Relaxed crystal structures

Li5SiP3 (Imm2), relaxed in LAK:
{"group": "Imm2", "cell": {"a": 3.985, "b": 12.254, "c": 5.874}, "sites": [["Si", "2b", 0.5, 0, 0.265], ["P", "2a", 0, 0, 0.0235], ["P", "4d", 0.5, 0.1541, 0.4645], ["Li", "2b", 0.5, 0, 0.7343], ["Li", "4d", 0.5, 0.3357, 0.226], ["Li", "4d", 0.5, 0.3236, 0.7306]]}

Li7P5 (P-43m), relaxed in LAK:
{"group": "P-43m", "cell": {"a": 5.775}, "sites": [["P", "1a", 0, 0, 0], ["P", "4e", 0.224, 0.224, 0.224], ["Li", "1b", 0.5, 0.5, 0.5], ["Li", "3c", 0, 0.5, 0.5], ["Li", "3d", 0.5, 0, 0]]}

Li7P5 (I-42m), relaxed in LAK:
{"group": "I-42m", "cell": {"a": 5.839, "c": 11.441}, "sites": [["P", "2a", 0, 0, 0], ["P", "8i", 0.2155, 0.2155, 0.116], ["Li", "2b", 0, 0, 0.5], ["Li", "4c", 0, 0.5, 0], ["Li", "4d", 0, 0.5, 0.25], ["Li", "4e", 0, 0, 0.2588]]}

Li7P5 (I-42m), relaxed in r2SCAN:
{"group": "I-42m", "cell": {"a": 5.811, "c": 11.408}, "sites": [["P", "2a", 0, 0, 0], ["P", "8i", 0.2161, 0.2161, 0.1168], ["Li", "2b", 0, 0, 0.5], ["Li", "4c", 0, 0.5, 0], ["Li", "4d", 0, 0.5, 0.25], ["Li", "4e", 0, 0, 0.2617]]}

Li7P5 (R3m), relaxed in LAK:
{"group": "R3m", "cell": {"a": 8.354, "c": 10.076}, "sites": [["P", "3a", 0, 0, 0], ["P", "3a", 0, 0, 0.2167], ["P", "9b", 0.857, 0.143, 0.9161], ["Li", "9b", 0.8388, 0.1612, 0.1616], ["Li", "9b", 0.1563, 0.8437, 0.3233], ["Li", "3a", 0, 0, 0.738]]}

Li7P5 (Cm), relaxed in LAK:
{"group": "Cm", "cell": {"a": 8.144, "b": 8.478, "c": 7.019, "beta": 126.56}, "sites": [["P", "2a", 0, 0, 0], ["P", "2a", 0.3369, 0, 0.2399], ["P", "2a", 0.8647, 0, 0.191], ["P", "4b", 0.8726, 0.2065, 0.7559], ["Li", "2a", 0.449, 0, -0.0409], ["Li", "4b", 0.2442, 0.2419, -0.0013], ["Li", "4b", 0.4913, 0.2705, 0.4781], ["Li", "2a", 0.7406, 0, 0.4518], ["Li", "2a", 0.5869, 0, 0.7024]]}
